Relaxed structures: amorphous Zr33Ti30Hf23Al14 oxide

A learned potential made each cell by melting and quenching, and DFT then relaxed it at 0 K.

A cell of the glass, with its volume free (Al4Hf8O64Ti10Zr11), relaxed in r2SCAN+rVV10:
97
Lattice="10.5446 0 0 0 10.5446 0 0 0 10.5446" pbc="T T T"
O 9.848 2.051 0.021
O 1.057 10.416 0.01
O 9.899 8.018 0.103
Al 5.1 9.497 0.092
O 3.88 0.267 0.172
Ti 7.722 1.928 0.216
O 5.892 1.981 0.198
Zr 2.443 3.494 0.366
Zr 6.298 6.508 0.475
O 8.387 0.178 0.786
O 8.422 5.523 0.772
O 5.972 4.642 1.177
O 3.168 5.311 1.167
Al 1.985 6.633 1.178
O 7.479 8.242 1.198
O 8.044 2.975 1.523
Zr 0.069 0.689 1.596
O 1.499 2.16 1.565
Ti 4.771 1.159 1.713
O 5.663 9.895 1.709
O 3.957 2.862 1.958
Zr 9.275 7.131 1.999
O 0.532 6.065 2.062
O 2.283 8.1 2.135
Al 7.538 4.541 2.247
O 5.081 6.787 2.265
Hf 7.557 10.101 2.574
Hf 4.391 4.849 2.805
O 9.477 9.092 2.762
O 3.589 0.543 2.959
O 6.309 1.315 2.963
O 7.533 6.312 2.988
O 8.981 1.045 3.237
O 1.118 0.439 3.282
Hf 2.399 2.224 3.515
O 8.973 4.282 3.454
O 2.436 4.367 3.476
O 6.32 4.163 3.645
Zr 2.47 9.361 3.581
O 0.501 3.005 3.797
Zr 0.55 5.064 3.961
Zr 5.602 7.663 4.012
O 9.745 6.753 4.072
O 7.301 8.977 4.213
Ti 9.386 2.442 4.33
Ti 6.07 2.389 4.403
O 4.131 6 4.55
O 4.115 8.819 4.538
O 4.291 2.939 4.551
Zr 9.349 8.634 4.916
Hf 8.037 5.446 4.982
O 0.966 9.14 5.001
O 7.703 2.807 5.297
O 2.358 1.396 5.518
O 6.381 6.586 5.468
O 1.442 6.029 5.694
O 5.562 1.18 5.796
O 10.158 1.761 5.802
O 9.84 4.703 5.764
Ti 0.64 0.224 6.014
Ti 3.218 5.826 6.118
O 9.528 10.004 6.249
O 8.76 7.108 6.313
Hf 3.907 2.304 6.515
O 3.249 4.164 6.726
O 7.394 4.925 6.953
Ti 10.291 6.214 6.956
O 6.228 8.705 7.088
Hf 7.95 2.962 7.362
Hf 6.027 0.026 7.503
Zr 6.426 6.704 7.565
O 4.04 6.78 7.563
O 0.549 7.739 7.56
O 7.668 1.046 7.736
O 5.746 2.975 7.742
O 1.175 0.158 7.802
O 4.087 0.788 7.955
O 9.835 2.823 8.214
O 9.743 5.534 8.502
O 2.832 9.134 8.859
Ti 10.527 1.311 8.961
O 9.59 10.111 8.987
Al 3.46 7.494 9.092
Ti 2.767 0.434 9.203
O 5.751 5.483 9.236
O 7.434 7.356 9.225
O 1.757 2.006 9.326
Zr 0.736 8.704 9.263
O 3.87 3.401 9.548
O 7.672 3.35 9.451
Ti 5.609 3.627 9.464
O 6.349 9.996 9.513
Hf 8.195 9.054 9.947
Zr 9.56 4.308 10.009
O 1.99 7.093 10.008
O 4.769 7.824 10.243
O 0.862 4.526 10.474

A cell of the glass, with its volume free (Al6Hf7O65Ti10Zr11), relaxed in r2SCAN+rVV10:
99
Lattice="10.5709 0 0 0 10.5709 0 0 0 10.5709" pbc="T T T"
O 10.175 9.919 0.345
O 2.767 9.571 0.359
O 7.261 2.816 0.469
Ti 5.261 3.015 0.453
Zr 1.56 3.195 0.624
O 10.147 2.527 0.717
O 0.476 5.054 0.667
Ti 6.839 6.97 0.933
Zr 3.717 7.512 0.886
O 3.555 3.487 1.119
Zr 8.445 9.825 1.463
O 6.737 0.339 1.648
O 2.004 1.393 1.758
Ti 0.992 6.282 1.92
O 5.261 6.389 1.867
O 0.785 8.099 1.857
O 7.991 6.352 2.036
Al 2.947 10.361 2.006
O 2.795 6.217 2.322
O 6.806 8.518 2.341
O 5.601 2.972 2.365
O 4.076 8.905 2.386
O 9.309 0.956 2.572
Zr 7.521 2.153 2.556
O 4.241 0.767 2.77
O 1.479 3.46 2.817
Zr 3.61 2.704 3.046
O 9.199 8.762 3.077
O 1.621 10.079 3.151
O 0.037 5.793 3.346
Hf 5.658 9.977 3.27
Hf 0.625 1.362 3.409
Ti 4.386 6.042 3.598
Ti 0.38 8.916 3.794
O 7.949 3.461 3.945
Zr 7.725 7.535 4.039
O 6.844 0.923 4.103
Al 0.658 4.326 4.095
O 3.935 4.416 4.157
O 6.193 6.067 4.327
O 2.502 1.672 4.546
O 10.505 2.845 4.751
O 3.737 7.076 4.924
O 6.255 8.779 4.914
O 0.02 10.475 4.91
O 1.086 7.871 5.031
O 8.656 5.941 5.094
Zr 7.144 4.568 5.301
O 1.298 5.205 5.446
O 4.821 0.275 5.614
O 9.059 8.356 5.61
O 5.788 3.078 5.928
Zr 10.368 6.624 5.975
Hf 6.644 1.247 6.09
Ti 3.056 0.946 6.168
O 8.676 1.053 6.226
Al 9.4 10.002 6.159
Hf 2.877 6.117 6.464
Hf 10.039 2.58 6.738
Zr 5.122 8.982 6.836
O 1.43 1.758 6.934
O 8.457 3.856 6.872
O 2.987 9.924 7.077
O 3.5 4.331 7.226
O 6.689 10.287 7.421
O 6.335 5.106 7.505
O 4.288 7.118 7.541
O 1.277 6.695 7.562
O 3.813 1.886 7.672
O 0.56 4.062 7.663
O 6.671 7.804 7.674
Ti 5.196 3.5 7.773
O 9.254 6.292 7.771
O 9.41 9.596 7.914
Ti 2.176 3.143 8.115
O 6.473 2.113 8.197
Al 8.056 5.009 8.27
O 9.943 1.759 8.642
Al 5.706 6.561 8.579
Zr 8.402 7.973 8.721
O 4.809 9.748 8.895
O 1.123 9.884 9.041
Zr 3.004 0.129 9.11
Al 10.005 0.093 9.248
Hf 0.445 5.639 9.195
Hf 6.364 0.444 9.354
O 9.199 4.304 9.438
O 5.123 4.093 9.519
O 2.08 4.391 9.517
O 2.075 1.918 9.608
O 7.316 6.168 9.574
O 10.157 7.464 9.835
O 8.29 0.589 9.996
Ti 8.912 2.6 10.084
O 5.09 7.233 10.106
O 4.819 1.378 10.324
O 2 7.04 10.374
Ti 0.933 8.626 10.491
O 7.601 8.629 10.471

A cell of the glass, with its volume free (Al4Hf8O64Ti10Zr11), relaxed in r2SCAN+rVV10:
97
Lattice="10.5186 0 0 0 10.5186 0 0 0 10.5186" pbc="T T T"
O 7.561 4.82 0.065
O 10.251 5.785 0.051
O 3.566 8.653 0.368
O 5.524 10.172 0.425
Ti 7.57 9.27 0.722
O 9.159 8.47 0.828
O 5.449 5.735 1.017
Ti 3.814 6.702 0.974
O 1.24 7.401 1.042
Hf 1.612 9.434 1.027
Hf 6.009 1.606 1.149
Zr 2.663 1.901 1.09
Zr 1.28 4.849 1.21
O 7.982 0.515 1.276
O 0.664 0.811 1.308
O 9.923 3.835 1.304
Zr 9.515 1.916 1.608
O 7.324 2.964 1.902
Ti 6.821 4.75 1.956
Ti 4.644 9.387 1.982
O 4.396 2.601 2.068
O 3.128 5.396 2.137
O 6.545 8.55 2.125
Zr 10.011 7.332 2.263
O 2.985 10.405 2.31
O 1.958 3.265 2.529
O 4.12 7.744 2.503
O 7.938 6.044 2.562
O 5.59 0.356 2.831
O 0.703 8.993 2.868
Al 3.754 3.964 3.011
O 0.364 5.642 2.977
Al 7.184 7.466 3.347
O 5.6 4.529 3.41
O 9.882 2.386 3.541
O 8.798 8.092 3.715
Al 6.256 0.445 4.428
Hf 0.184 4.207 4.432
Zr 1.643 9.875 4.472
O 6.056 7.405 4.615
O 6.753 2.128 4.719
O 3.855 3.361 4.668
O 7.897 10.456 4.714
O 2.938 8.323 4.994
O 10.421 0.225 5.138
Ti 5.735 3.589 5.127
O 2.026 4.785 5.111
O 2.724 0.95 5.302
Zr 8.919 1.729 5.264
O 8.874 3.871 5.269
Hf 9.206 9.023 5.492
O 5.109 10.142 5.509
O 0.608 8.406 5.637
O 10.374 5.806 5.736
Hf 1.734 6.706 5.893
Hf 4.79 8.044 5.857
Ti 2.581 2.956 5.998
O 0.699 2.791 6.069
O 6.585 4.648 6.215
O 8.3 7.362 6.32
O 4.702 2.386 6.649
O 3.773 6.42 6.572
Zr 8.606 5.316 6.723
Ti 3.999 0.562 6.754
O 8.218 2.034 7.151
O 8.718 9.802 7.285
O 5.851 8.381 7.554
O 2.516 1.469 7.728
O 2.482 3.913 7.663
O 3.261 9.451 7.729
O 1.597 6.656 7.91
Hf 7.845 8.155 8.2
O 5.175 0.433 8.251
O 9.781 4.374 8.322
O 7.406 6.035 8.3
O 0.181 0.864 8.395
Zr 0.733 2.865 8.424
Zr 3.412 5.592 8.402
O 9.654 7.399 8.646
Ti 1.801 10.407 8.603
Zr 8.571 0.957 8.709
Zr 5.352 2.493 8.675
O 5.148 4.546 8.884
Hf 4.938 9.115 9.245
O 4.531 6.976 9.435
O 7.557 9.863 9.418
Ti 0.618 7.108 9.489
O 1.006 8.985 9.565
O 6.923 1.984 9.731
Ti 6.289 5.923 9.7
O 9.496 2.452 9.892
O 6.703 7.804 10.038
O 2.535 0.346 10.156
Al 9.226 4.31 10.154
O 2.466 5.774 10.219
O 4.38 2.111 10.31
O 1.651 3.186 10.292

A cell of the glass, with its volume free (Al4Hf8O64Ti10Zr11), relaxed in r2SCAN+rVV10:
97
Lattice="10.375 0 0 0 10.375 0 0 0 10.375" pbc="T T T"
Hf 8.105 3.749 0.093
Ti 1.818 8.361 0.144
Zr 7.833 7.044 0.218
O 6.489 5.424 0.251
O 2.337 6.546 0.347
O 6.284 2.808 0.639
O 6.741 0.246 0.726
O 3.976 4.053 0.719
O 1.41 4.193 0.68
O 4.271 1.024 0.987
O 9.543 2.475 0.963
O 6.37 8.133 1.391
O 1.451 1.467 1.515
O 4.429 6.197 1.538
O 3.946 8.948 1.588
O 1.312 9.136 1.66
O 9.206 0.128 1.953
Zr 5.69 4.566 2.014
O 8.907 7.575 1.969
Ti 5.831 1.271 2.109
Ti 7.854 9.22 2.084
O 7.789 4.293 2.181
Hf 2.56 5.29 2.174
Zr 2.777 0.131 2.32
O 0.834 6.012 2.595
Ti 4.86 7.633 2.777
Hf 10.193 1.713 2.925
O 5.809 2.805 3.082
O 6.734 0.064 3.157
Al 9.963 6.964 3.289
O 3.689 4.109 3.44
O 3.172 6.949 3.416
O 6.066 6.201 3.482
O 4.288 0.884 3.583
O 10.2 3.618 3.645
O 8.295 1.984 3.821
O 8.217 8.785 3.981
O 1.61 1.886 4.142
Zr 8.158 4.052 4.226
O 8.786 6.004 4.16
O 5.065 8.636 4.248
O 2.519 9.618 4.374
Al 2.208 7.854 4.518
O 10.087 0.366 4.602
O 0.473 7.783 4.636
Hf 4.469 2.717 4.676
Zr 7.997 0.294 4.865
Zr 7.237 7.252 4.87
Al 4.301 10.064 5.194
Ti 0.739 3.318 5.276
O 6.355 3.386 5.305
Al 1.385 0.515 5.382
O 5.84 0.667 5.669
O 1.73 4.703 5.655
O 9.365 3.591 6.031
O 3.231 1.054 6.058
O 7.339 5.554 6.097
O 2.41 7.183 6.174
O 4.079 3.924 6.3
O 6.689 8.569 6.278
O 8.944 7.552 6.448
O 0.835 1.924 6.668
Ti 3.099 5.501 6.708
Zr 0.467 7.804 6.828
O 1.225 9.726 6.849
O 8.156 0.896 6.876
O 4.204 9.184 6.861
O 4.906 6.278 7.038
Hf 6.02 4.313 7.072
Ti 6.298 0.681 7.467
Ti 8.511 5.987 7.519
Ti 5.478 8.105 7.522
Hf 9.421 2.42 7.708
O 0.007 5.898 7.665
O 5.961 2.398 7.889
Zr 2.505 0.575 8.011
O 7.91 4.227 8.236
O 2.592 5.445 8.451
O 7.42 6.939 8.563
O 6.375 9.544 8.609
O 4.542 0.706 8.75
O 4.949 4.349 8.801
O 0.069 3.613 9.029
O 0.243 0.974 9.161
O 0.644 7.764 9.22
O 8.126 1.969 9.283
O 2.574 2.271 9.254
O 4.764 7.767 9.403
Hf 0.767 5.583 9.565
O 2.77 9.618 9.614
Zr 4.648 2.584 9.707
Zr 4.271 5.871 9.861
Hf 5.043 9.636 10.241
Zr 8.981 0.49 10.313
Ti 1.046 2.556 10.346
O 9.224 5.56 10.32
O 8.489 8.959 10.312

A cell of the glass, with its volume free (Al6Hf7O65Ti10Zr11), relaxed in r2SCAN+rVV10:
99
Lattice="10.5531 0 0 0 10.5531 0 0 0 10.5531" pbc="T T T"
O 7.065 5.959 0.096
O 9.832 7.751 0.12
O 2.795 1.296 0.312
O 4.825 7.075 0.281
O 4.959 2.605 0.461
O 9.622 4.916 0.726
Zr 1.063 4.358 0.799
O 7.337 8.895 0.822
O 1.159 6.491 1.108
O 7.569 3.575 1.16
Zr 2.933 9.946 1.195
Zr 9.996 0.444 1.363
O 1.029 9.714 1.355
Zr 3.236 6.744 1.524
O 0.026 2.489 1.598
Al 3.576 2.187 1.664
O 8.025 0.826 1.87
Hf 6.438 2.112 1.972
O 4.627 5.202 1.963
O 5.544 0.231 2.076
O 2.462 3.483 2.078
Ti 9.964 7.147 2.128
Ti 7.015 9.692 2.384
O 9.37 8.893 2.497
O 3.459 8.479 2.645
Zr 8.911 4.156 2.668
O 2.719 0.933 2.779
O 8.636 6.114 2.82
O 4.719 2.727 3.003
O 0.42 4.693 2.996
O 10.391 0.664 3.523
Hf 1.057 2.518 3.455
Ti 3.929 4.403 3.488
O 6.449 8.265 3.477
O 2.861 6.157 3.618
O 7.293 2.929 3.725
O 0.387 7.283 3.704
O 9.816 3.046 4.265
Zr 10.295 9.251 4.339
O 7.857 10.177 4.253
Al 2.733 0.226 4.401
Ti 3.173 7.834 4.513
O 2.323 3.833 4.584
O 5.288 4.73 4.631
O 1.815 9.319 4.638
Zr 0.966 5.537 4.911
Zr 8.805 1.412 5.028
O 4.28 10.209 4.951
Al 6.11 3.154 5.132
Ti 7.103 8.575 5.092
O 1.804 1.487 5.154
O 4.578 7.328 5.417
O 8.923 8.159 5.45
O 4.554 2.329 5.63
O 6.859 1.62 5.898
O 1.878 7.129 5.934
O 9.839 5.781 6
O 9.944 10.551 5.992
Ti 5.063 0.58 6.291
O 7.015 6.869 6.35
Hf 2.742 2.693 6.483
O 6.328 9.635 6.456
O 3.498 4.763 6.635
Hf 5.272 5.692 6.571
O 9.118 2.666 6.684
O 6.522 4.037 6.668
O 1.167 4.146 6.874
Ti 8.734 6.862 6.936
O 3.525 0.773 7.36
Al 1.948 7.847 7.545
O 0.876 1.636 7.796
Hf 7.379 2.507 7.861
Ti 10.516 3.152 7.904
O 3.603 8.215 7.877
Al 7.108 9.838 8.023
O 8.253 0.595 8.106
O 8.628 8.611 8.102
Zr 10.198 10.477 8.091
O 5.896 1.005 8.302
O 3.352 3.033 8.512
Hf 2.614 4.942 8.5
O 0.899 8.925 8.481
O 4.705 5.738 8.598
O 8.621 5.958 8.637
O 1.435 6.576 8.7
O 6.259 8.589 8.96
O 8.985 3.135 9.09
Hf 4.127 1.362 9.285
O 6.59 3.79 9.306
O 0.932 3.949 9.407
Ti 4.469 8.275 9.438
Zr 7.931 7.676 9.935
O 10.03 0.418 9.991
Ti 8.257 4.561 10.027
Al 0.952 7.716 10.054
O 4.29 10.004 10.069
Zr 5.274 4.948 10.454
O 3.027 5.061 10.539
O 2.637 8.189 10.55

A cell of the glass, with its volume free (Al4Hf8O64Ti10Zr11), relaxed in r2SCAN+rVV10:
97
Lattice="10.6012 0 0 0 10.6012 0 0 0 10.6012" pbc="T T T"
Hf 3.806 1.375 0.007
Ti 0.763 9.652 0.048
Zr 1.025 3.663 0.292
O 7.015 10.183 0.446
O 1.97 0.368 0.527
O 10.161 5.194 0.503
O 9.78 0.017 0.559
O 1.996 5.804 0.579
O 4.235 7.413 0.592
O 6.828 7.76 0.827
O 2.905 3.107 0.909
Zr 5.265 9.132 1.094
Zr 6.892 1.409 1.284
O 4.926 4.928 1.304
O 4.914 0.578 1.602
O 0.08 2.616 1.685
O 7.753 5.664 1.701
Zr 2.453 7.401 1.843
O 0.786 8.74 1.782
Ti 9.581 5.617 2.195
Zr 10.506 0.77 2.377
Ti 6.314 4.894 2.447
O 3.604 9.125 2.351
Ti 3.523 4.068 2.489
Al 7.358 7.518 2.502
O 8.462 1.231 2.658
O 6.828 3.101 2.654
O 0.672 6.292 2.825
O 9.071 7.464 2.801
O 4.152 2.483 3.02
O 6.54 9.076 3.064
Zr 3.648 0.367 3.279
O 1.793 1.104 3.343
O 3.318 6.133 3.324
O 9.209 4.343 3.441
Al 0.02 8.165 3.365
O 6.239 6.547 3.477
O 2.038 3.973 3.656
Ti 8.466 2.74 3.824
O 10.13 9.83 3.872
O 5.691 0.844 4.037
O 5.091 4.459 3.997
O 1.663 8.118 4.132
O 10.068 1.801 4.511
Ti 5.497 2.639 4.543
Zr 1.61 5.811 4.695
Ti 6.224 9.783 4.716
Hf 4.827 6.323 4.944
Zr 1.385 2.505 4.992
O 3.95 9.917 4.952
O 7.262 2.807 5.159
O 10.429 6.741 5.206
O 7.75 10.274 5.494
O 4.059 2.414 5.628
O 0.418 4.254 5.678
O 5.789 8.182 5.67
Hf 9.719 10.582 5.713
O 1.529 0.512 5.828
Hf 2.289 9.127 5.804
O 3.259 7.311 5.89
O 3.248 5.003 6.15
O 5.967 5.803 6.542
O 0.179 9.042 6.486
O 8.37 7.695 6.721
Ti 10.147 7.245 6.857
O 1.801 2.802 7.028
Ti 6.674 7.359 7.084
O 10.129 1.376 7.191
Hf 3.856 3.365 7.45
Al 3.146 6.315 7.477
Zr 10.472 3.81 7.687
O 1.474 6.948 7.739
O 2.744 9.74 7.731
O 5.762 2.961 7.794
Zr 1.596 0.899 7.902
O 9.841 5.791 8.027
O 8.633 3.071 8.295
O 4.19 7.449 8.425
O 8.244 10.179 8.61
O 3.315 1.812 8.732
O 3.887 5.041 8.671
O 6.669 7.59 8.936
O 1.187 4.602 9.022
O 0.373 10.313 8.971
Al 3.35 8.824 9.099
Hf 9.335 1.136 9.193
Ti 6.914 3.21 9.157
O 0.472 2.309 9.386
O 6.702 4.884 9.68
Hf 0.681 6.499 9.664
Zr 5.169 6.146 9.877
Hf 8.025 8.75 9.943
O 9.875 7.967 10.009
O 4.31 9.969 10.023
O 1.969 8.224 10.096
O 5.592 2.327 10.447
O 8.065 2.123 10.456
